Relaxed crystal structures

Ti2MoCo6Ni3 (R3m), relaxed in r2SCAN:
{"group": "R3m", "cell": {"a": 5.056, "c": 18.515}, "sites": [["Ti", "3a", 0, 0, 0], ["Ti", "3a", 0, 0, 0.2146], ["Mo", "3a", 0, 0, 0.4318], ["Co", "9b", 0.1593, 0.8407, 0.772], ["Co", "9b", 0.173, 0.827, 0.327], ["Ni", "9b", 0.1659, 0.8341, 0.5491]]}

CoNi2 (P-3m1), relaxed in OFR2:
{"group": "P-3m1", "cell": {"a": 2.446, "c": 6.034}, "sites": [["Co", "1a", 0, 0, 0], ["Ni", "2d", "1/3", "2/3", 0.3317]]}

MoCo3Ni8 (R-3m), relaxed in r2SCAN:
{"group": "R-3m", "cell": {"a": 4.982, "c": 18.405}, "sites": [["Mo", "3a", 0, 0, 0], ["Co", "9e", 0.5, 0, 0], ["Ni", "6c", 0, 0, 0.2225], ["Ni", "18h", 0.498, 0.502, 0.2216]]}

CoNi3 (P-3m1), relaxed in r2SCAN:
{"group": "P-3m1", "cell": {"a": 4.918, "c": 6.049}, "sites": [["Ni", "1a", 0, 0, 0], ["Co", "3e", 0.5, 0, 0], ["Ni", "2d", "1/3", "2/3", 0.3359], ["Ni", "6i", 0.833, 0.167, 0.3308]]}

CoNi3 (Cmmm), relaxed in r2SCAN:
{"group": "Cmmm", "cell": {"a": 7.058, "b": 4.898, "c": 2.449}, "sites": [["Co", "2a", 0, 0, 0], ["Ni", "2b", 0.5, 0, 0], ["Ni", "4f", 0.25, 0.25, 0.5]]}

CoNi3 (I4/mmm), relaxed in r2SCAN:
{"group": "I4/mmm", "cell": {"a": 3.467, "c": 7.019}, "sites": [["Co", "2a", 0, 0, 0], ["Ni", "2b", 0, 0, 0.5], ["Ni", "4d", 0, 0.5, 0.25]]}
